Relaxed crystal structures

IrPS (P213), relaxed in r2SCAN+rVV10:
{"group": "P2_13", "cell": {"a": 5.654}, "sites": [["P", "4a", 0.3883, 0.3883, 0.3883], ["Ir", "4a", 0.9941, 0.9941, 0.9941], ["S", "4a", 0.6102, 0.6102, 0.6102]]}

HfOSe (P213), relaxed in r2SCAN+rVV10:
{"group": "P2_13", "cell": {"a": 5.786}, "sites": [["Se", "4a", 0.3411, 0.3411, 0.3411], ["Hf", "4a", 0.0767, 0.0767, 0.0767], ["O", "4a", 0.6504, 0.6504, 0.6504]]}

ZrOSe (P213), relaxed in r2SCAN+rVV10:
{"group": "P2_13", "cell": {"a": 5.827}, "sites": [["Se", "4a", 0.3424, 0.3424, 0.3424], ["Zr", "4a", 0.0778, 0.0778, 0.0778], ["O", "4a", 0.6506, 0.6506, 0.6506]]}

PtGeS (P213), relaxed in r2SCAN+rVV10:
{"group": "P2_13", "cell": {"a": 5.88}, "sites": [["Ge", "4a", 0.3861, 0.3861, 0.3861], ["Pt", "4a", 0.9996, 0.9996, 0.9996], ["S", "4a", 0.6144, 0.6144, 0.6144]]}

NaCuS (P213), relaxed in PBEsol:
{"group": "P2_13", "cell": {"a": 6.041}, "sites": [["Na", "4a", 0.3361, 0.3361, 0.3361], ["S", "4a", 0.0554, 0.0554, 0.0554], ["Cu", "4a", 0.6521, 0.6521, 0.6521]]}

RbCuTe (P213), relaxed in PBEsol:
{"group": "P2_13", "cell": {"a": 7.101}, "sites": [["Rb", "4a", 0.3764, 0.3764, 0.3764], ["Te", "4a", 0.0824, 0.0824, 0.0824], ["Cu", "4a", 0.6433, 0.6433, 0.6433]]}

IrPTe (P213), relaxed in r2SCAN+rVV10:
{"group": "P2_13", "cell": {"a": 6.046}, "sites": [["Te", "4a", 0.3793, 0.3793, 0.3793], ["Ir", "4a", 0.0202, 0.0202, 0.0202], ["P", "4a", 0.6188, 0.6188, 0.6188]]}

IrPSe (P213), relaxed in r2SCAN+rVV10:
{"group": "P2_13", "cell": {"a": 5.814}, "sites": [["Se", "4a", 0.3847, 0.3847, 0.3847], ["Ir", "4a", 0.0139, 0.0139, 0.0139], ["P", "4a", 0.6151, 0.6151, 0.6151]]}

IrSbSe (P213), relaxed in r2SCAN+rVV10:
{"group": "P2_13", "cell": {"a": 6.207}, "sites": [["Sb", "4a", 0.3758, 0.3758, 0.3758], ["Ir", "4a", 0.0045, 0.0045, 0.0045], ["Se", "4a", 0.6204, 0.6204, 0.6204]]}

RbAgTe (P213), relaxed in PBEsol:
{"group": "P2_13", "cell": {"a": 7.466}, "sites": [["Rb", "4a", 0.3573, 0.3573, 0.3573], ["Te", "4a", 0.0689, 0.0689, 0.0689], ["Ag", "4a", 0.6429, 0.6429, 0.6429]]}

TaNS (P213), relaxed in r2SCAN+rVV10:
{"group": "P2_13", "cell": {"a": 5.54}, "sites": [["S", "4a", 0.3315, 0.3315, 0.3315], ["Ta", "4a", 0.0724, 0.0724, 0.0724], ["N", "4a", 0.6524, 0.6524, 0.6524]]}

CsNaO (P213), relaxed in PBEsol:
{"group": "P2_13", "cell": {"a": 6.338}, "sites": [["Cs", "4a", 0.3345, 0.3345, 0.3345], ["O", "4a", 0.0742, 0.0742, 0.0742], ["Na", "4a", 0.6486, 0.6486, 0.6486]]}

PtSiS (P213), relaxed in PBEsol:
{"group": "P2_13", "cell": {"a": 5.768}, "sites": [["Si", "4a", 0.3908, 0.3908, 0.3908], ["Pt", "4a", 0.9931, 0.9931, 0.9931], ["S", "4a", 0.6135, 0.6135, 0.6135]]}

CsKO (P213), relaxed in r2SCAN+rVV10:
{"group": "P2_13", "cell": {"a": 6.789}, "sites": [["Cs", "4a", 0.3131, 0.3131, 0.3131], ["O", "4a", 0.0392, 0.0392, 0.0392], ["K", "4a", 0.6787, 0.6787, 0.6787]]}
